Relaxed structures: Sc3N2

In Sc3N2, one N atom in 14 was replaced by C or S. All runs used one cell of 35 atoms, in which the atoms and the lattice relaxed.

Sc3N2 (R-3m), relaxed in r2SCAN (VASP):
{"group": "R-3m", "cell": {"a": 3.216, "c": 24.018}, "sites": [["N", "6c", 0, 0, 0.3892], ["Sc", "3a", 0, 0, 0], ["Sc", "6c", 0, 0, 0.229]]}

Sc3N2 (R-3m), relaxed in PBEsol (VASP):
{"group": "R-3m", "cell": {"a": 3.187, "c": 23.843}, "sites": [["N", "6c", 0, 0, 0.3894], ["Sc", "3a", 0, 0, 0], ["Sc", "6c", 0, 0, 0.2295]]}

C substituting for N in Sc3N2 (R-3m), 1 in 14, relaxed in r2SCAN (VASP):
{"group": "R3", "cell": {"a": 8.53, "c": 24.123}, "sites": [["C", "3a", 0, 0, 0.5332], ["N", "3a", 0, 0, 0.754], ["N", "9b", 0.0456, 0.8101, 0.1986], ["N", "9b", 0.0478, 0.8089, 0.42], ["N", "9b", 0.1433, 0.4309, 0.5319], ["N", "9b", 0.1435, 0.4288, 0.7536], ["Sc", "3a", 0, 0, 0.1427], ["Sc", "3a", 0, 0, 0.3723], ["Sc", "3a", 0, 0, 0.9133], ["Sc", "9b", 0.0475, 0.8095, 0.8095], ["Sc", "9b", 0.0479, 0.8094, 0.0387], ["Sc", "9b", 0.0484, 0.8072, 0.5806], ["Sc", "9b", 0.1421, 0.4291, 0.9131], ["Sc", "9b", 0.1425, 0.4284, 0.3725], ["Sc", "9b", 0.143, 0.4285, 0.143]]}

C substituting for N in Sc3N2 (R-3m), 1 in 14, relaxed in PBEsol (VASP):
{"group": "R3", "cell": {"a": 8.451, "c": 23.941}, "sites": [["C", "3a", 0, 0, 0.4666], ["N", "3a", 0, 0, 0.2463], ["N", "9b", 0.0459, 0.2359, 0.1346], ["N", "9b", 0.0478, 0.2379, 0.9132], ["N", "9b", 0.1424, 0.7145, 0.2468], ["N", "9b", 0.1433, 0.7124, 0.4679], ["Sc", "3a", 0, 0, 0.0871], ["Sc", "3a", 0, 0, 0.6273], ["Sc", "3a", 0, 0, 0.8573], ["Sc", "9b", 0.0461, 0.2376, 0.754], ["Sc", "9b", 0.0475, 0.2383, 0.2938], ["Sc", "9b", 0.0479, 0.2387, 0.5237], ["Sc", "9b", 0.1402, 0.7151, 0.0864], ["Sc", "9b", 0.1427, 0.7145, 0.6275], ["Sc", "9b", 0.1429, 0.7141, 0.8572]]}

S substituting for N in Sc3N2 (R-3m), 1 in 14, relaxed in r2SCAN (VASP):
{"group": "R3", "cell": {"a": 8.597, "c": 24.135}, "sites": [["N", "3a", 0, 0, 0.7533], ["N", "9b", 0.0429, 0.81, 0.1983], ["N", "9b", 0.0481, 0.8092, 0.4199], ["N", "9b", 0.1441, 0.4315, 0.531], ["N", "9b", 0.1441, 0.429, 0.753], ["S", "3a", 0, 0, 0.5361], ["Sc", "3a", 0, 0, 0.1429], ["Sc", "3a", 0, 0, 0.373], ["Sc", "3a", 0, 0, 0.9125], ["Sc", "9b", 0.0463, 0.8087, 0.8093], ["Sc", "9b", 0.0474, 0.8087, 0.0385], ["Sc", "9b", 0.0518, 0.7854, 0.5849], ["Sc", "9b", 0.1332, 0.4167, 0.1409], ["Sc", "9b", 0.1374, 0.4285, 0.913], ["Sc", "9b", 0.1438, 0.4293, 0.372]]}

S substituting for N in Sc3N2 (R-3m), 1 in 14, relaxed in PBEsol (VASP):
{"group": "R3", "cell": {"a": 8.517, "c": 23.946}, "sites": [["N", "3a", 0, 0, 0.2471], ["N", "9b", 0.0461, 0.2354, 0.1354], ["N", "9b", 0.0486, 0.2378, 0.9139], ["N", "9b", 0.1425, 0.7148, 0.2469], ["N", "9b", 0.1429, 0.7095, 0.4682], ["S", "3a", 0, 0, 0.4637], ["Sc", "3a", 0, 0, 0.088], ["Sc", "3a", 0, 0, 0.6265], ["Sc", "3a", 0, 0, 0.8572], ["Sc", "9b", 0.0418, 0.2375, 0.7541], ["Sc", "9b", 0.048, 0.2378, 0.2942], ["Sc", "9b", 0.0499, 0.2498, 0.5256], ["Sc", "9b", 0.1183, 0.719, 0.0824], ["Sc", "9b", 0.1423, 0.7143, 0.6276], ["Sc", "9b", 0.1427, 0.7135, 0.8575]]}
